Relaxed structures: CdTe/Zn0.4375Cd0.0625Mg0.5Te on CdTe(001)

Each layer is strained to the substrate's lattice, and an alloy is one quasirandom cell.

A superlattice of the two layers (Cd26Mg10Te48Zn12), relaxed in r2SCAN:
96
Lattice="9.232 0 0 0 9.232 0 0 0 37.5553" pbc="T T T"
Cd 4.626 0.011 0.767
Cd 9.216 0.016 0.821
Cd 4.626 4.601 0.767
Cd 9.216 4.597 0.836
Te 2.321 0.003 2.419
Te 6.906 0.015 2.447
Te 2.325 4.619 2.424
Te 6.902 4.606 2.452
Cd 2.313 2.311 4.069
Cd 6.915 2.309 4.099
Cd 2.312 6.929 4.067
Cd 6.915 6.928 4.072
Te 0.006 2.312 5.712
Te 4.605 2.312 5.726
Te -0.001 6.927 5.704
Te 4.611 6.928 5.716
Cd 4.61 0.001 7.358
Cd 9.23 0.001 7.351
Cd 4.61 4.623 7.36
Cd 9.23 4.622 7.354
Te 2.304 0.004 8.995
Te 6.92 0.004 8.991
Te 2.304 4.621 8.999
Te 6.92 4.619 8.995
Cd 2.31 2.311 10.639
Cd 6.913 2.31 10.637
Cd 2.31 6.931 10.636
Cd 6.912 6.93 10.635
Te 4.611 2.308 12.293
Te 9.227 2.306 12.266
Te 4.61 6.931 12.287
Te 9.228 6.933 12.259
Cd 4.609 0.001 13.943
Cd 9.23 0 13.908
Cd 4.608 4.622 13.931
Cd 9.23 4.622 13.888
Te 6.941 4.631 15.542
Te 2.281 4.624 15.553
Te 2.285 9.229 15.574
Te 6.937 9.221 15.563
Cd 2.249 2.318 17.198
Cd 6.969 2.317 17.167
Cd 2.25 6.918 17.218
Cd 6.974 6.918 17.217
Te 4.624 2.355 18.742
Te 4.613 6.873 18.783
Te 9.209 2.317 18.904
Te 9.228 6.918 18.948
Cd 4.632 0.014 20.308
Zn 9.213 0.024 20.328
Mg 4.63 4.595 20.373
Zn 9.211 4.595 20.359
Te 7.025 0 21.846
Te 2.207 0.066 21.799
Te 2.213 4.54 21.828
Te 7.021 4.618 21.88
Zn 2.265 2.283 23.265
Zn 6.981 2.286 23.271
Mg 2.272 6.934 23.302
Zn 6.996 6.947 23.284
Te 4.624 2.302 24.614
Te 0.005 2.227 24.741
Te 4.722 6.93 24.702
Te 9.153 7.007 24.833
Mg 4.647 0.032 26.248
Mg 4.662 4.586 26.237
Zn 9.203 0.036 26.268
Mg 9.211 4.588 26.257
Te 2.228 9.231 27.709
Te 7.012 0.081 27.796
Te 2.313 4.617 27.761
Te 6.944 4.529 27.853
Mg 2.259 2.294 29.305
Zn 6.987 2.284 29.306
Mg 2.252 6.937 29.314
Mg 6.982 6.934 29.318
Te 4.705 2.315 30.692
Te 4.617 6.9 30.785
Te 9.145 2.303 30.883
Te 9.231 6.925 30.978
Cd 4.649 0.029 32.343
Mg 4.65 4.574 32.32
Zn 9.198 0.032 32.361
Zn 9.199 4.581 32.357
Te 2.206 0.082 33.812
Te 2.237 4.514 33.77
Te 7.024 0.002 33.906
Te 6.999 4.607 33.869
Zn 2.275 2.305 35.266
Zn 6.958 2.312 35.302
Mg 2.277 6.903 35.254
Zn 6.965 6.911 35.285
Te 4.609 2.307 36.643
Te 0.007 2.315 36.723
Te 4.692 6.921 36.685
Te 9.164 6.913 36.772
